Relaxed crystal structures

Mg2Ge3O8 (C2/m), relaxed in r2SCAN+rVV10:
{"group": "C2/m", "cell": {"a": 9.885, "b": 5.68, "c": 4.871, "beta": 102.86}, "sites": [["Mg", "4i", 0.287, 0, 0.8939], ["Ge", "2a", 0, 0, 0], ["Ge", "4h", 0, 0.2604, 0.5], ["O", "4i", 0.1006, 0, 0.3741], ["O", "4i", 0.3941, 0, 0.5982], ["O", "8j", 0.1135, 0.2265, 0.8705]]}

Mg2Ge3O8 (P4332), relaxed in r2SCAN+rVV10:
{"group": "P4_332", "cell": {"a": 8.228}, "sites": [["Mg", "8c", 0.0025, 0.0025, 0.0025], ["Ge", "12d", 0.125, 0.3736, 0.8764], ["O", "8c", 0.386, 0.386, 0.386], ["O", "24e", 0.0958, 0.1421, 0.3961]]}
